Relaxed surfaces of HfZr2Bi3 (Cmcm)

Miller indices refer to the conventional cell with roughly a = 3.9 Å, b = 11.0 Å, c = 14.4 Å. A slab's termination, or an adsorbate's site, needn't be the most stable one. Unless it was free, the lattice is the bulk crystal's, which may come from another functional.

A (010) slab (12 Bi, 4 Hf and 8 Zr atoms), relaxed in RPBE:
24
Lattice="3.8774 0 0 0 14.596 0 0 0 24.518" pbc="T T F"
Bi 0 10.947 7.421
Bi 0 0.802 7.772
Bi 0 6.496 7.772
Hf 0 3.649 8.647
Zr 1.939 8.908 8.716
Zr 1.939 12.986 8.716
Zr 1.939 1.61 10.241
Zr 1.939 5.688 10.241
Hf 0 10.947 10.56
Bi 0 8.011 11.013
Bi 0 13.883 11.013
Bi 0 3.649 11.606
Bi 1.939 10.947 12.912
Bi 1.939 0.713 13.505
Bi 1.939 6.585 13.505
Hf 1.939 3.649 13.958
Zr 0 8.908 14.277
Zr 0 12.986 14.277
Zr 0 1.61 15.802
Zr 0 5.688 15.802
Hf 1.939 10.947 15.871
Bi 1.939 8.1 16.746
Bi 1.939 13.794 16.746
Bi 1.939 3.649 17.097

A (010) slab with H added as an adsorbate (24 Bi, 1 H, 8 Hf and 16 Zr atoms), relaxed in RPBE with the first 24 atoms held:
49
Lattice="7.7548 0 0 0 14.596 0 0 0 24.518" pbc="T T F"
Bi 0 10.947 6.171
Bi 3.877 10.947 6.171
Bi 0 0.802 6.522
Bi 3.877 0.802 6.522
Bi 0 6.496 6.522
Bi 3.877 6.496 6.522
Hf 0 3.649 7.397
Hf 3.877 3.649 7.397
Zr 1.939 8.908 7.466
Zr 5.816 8.908 7.466
Zr 1.939 12.986 7.466
Zr 5.816 12.986 7.466
Zr 1.939 1.61 8.991
Zr 5.816 1.61 8.991
Zr 1.939 5.688 8.991
Zr 5.816 5.688 8.991
Hf 0 10.947 9.31
Hf 3.877 10.947 9.31
Bi 0 8.011 9.763
Bi 3.877 8.011 9.763
Bi 0 13.883 9.763
Bi 3.877 13.883 9.763
Bi 0 3.649 10.356
Bi 3.877 3.649 10.356
Bi 1.939 10.947 11.666
Bi 5.816 10.947 11.666
Bi 1.937 0.709 12.264
Bi 5.818 0.709 12.264
Bi 1.937 6.589 12.264
Bi 5.818 6.589 12.264
Hf 1.966 3.649 12.716
Hf 5.789 3.649 12.716
Zr 0 8.897 13.046
Zr 0 12.997 13.047
Zr 3.877 8.906 13.067
Zr 3.877 12.988 13.068
H 3.878 10.954 14.142
Zr 0 1.629 14.559
Zr 3.877 1.598 14.564
Zr 0 5.669 14.558
Zr 3.877 5.701 14.564
Hf 1.814 10.948 14.618
Hf 5.94 10.948 14.618
Bi 1.925 8.099 15.513
Bi 5.829 8.099 15.513
Bi 1.925 13.797 15.513
Bi 5.829 13.797 15.513
Bi 1.949 3.649 15.861
Bi 5.806 3.649 15.861

A (010) slab (24 Bi, 8 Hf and 16 Zr atoms), relaxed in RPBE with the first 24 atoms held:
48
Lattice="7.7548 0 0 0 14.596 0 0 0 24.518" pbc="T T F"
Bi 0 10.947 6.171
Bi 3.877 10.947 6.171
Bi 0 0.802 6.522
Bi 3.877 0.802 6.522
Bi 0 6.496 6.522
Bi 3.877 6.496 6.522
Hf 0 3.649 7.397
Hf 3.877 3.649 7.397
Zr 1.939 8.908 7.466
Zr 5.816 8.908 7.466
Zr 1.939 12.986 7.466
Zr 5.816 12.986 7.466
Zr 1.939 1.61 8.991
Zr 5.816 1.61 8.991
Zr 1.939 5.688 8.991
Zr 5.816 5.688 8.991
Hf 0 10.947 9.31
Hf 3.877 10.947 9.31
Bi 0 8.011 9.763
Bi 3.877 8.011 9.763
Bi 0 13.883 9.763
Bi 3.877 13.883 9.763
Bi 0 3.649 10.356
Bi 3.877 3.649 10.356
Bi 1.94 10.946 11.667
Bi 5.815 10.946 11.667
Bi 1.938 0.711 12.262
Bi 5.817 0.711 12.262
Bi 1.938 6.586 12.263
Bi 5.817 6.586 12.263
Hf 1.934 3.649 12.715
Hf 5.82 3.649 12.715
Zr 0 8.909 13.035
Zr 3.877 8.908 13.037
Zr 0 12.984 13.034
Zr 3.877 12.985 13.036
Zr 0 1.612 14.56
Zr 3.877 1.613 14.558
Zr 0 5.684 14.562
Zr 3.877 5.684 14.56
Hf 1.93 10.946 14.627
Hf 5.825 10.946 14.627
Bi 1.937 8.099 15.503
Bi 5.818 8.099 15.503
Bi 1.937 13.794 15.502
Bi 5.818 13.794 15.502
Bi 1.94 3.648 15.86
Bi 5.815 3.648 15.86
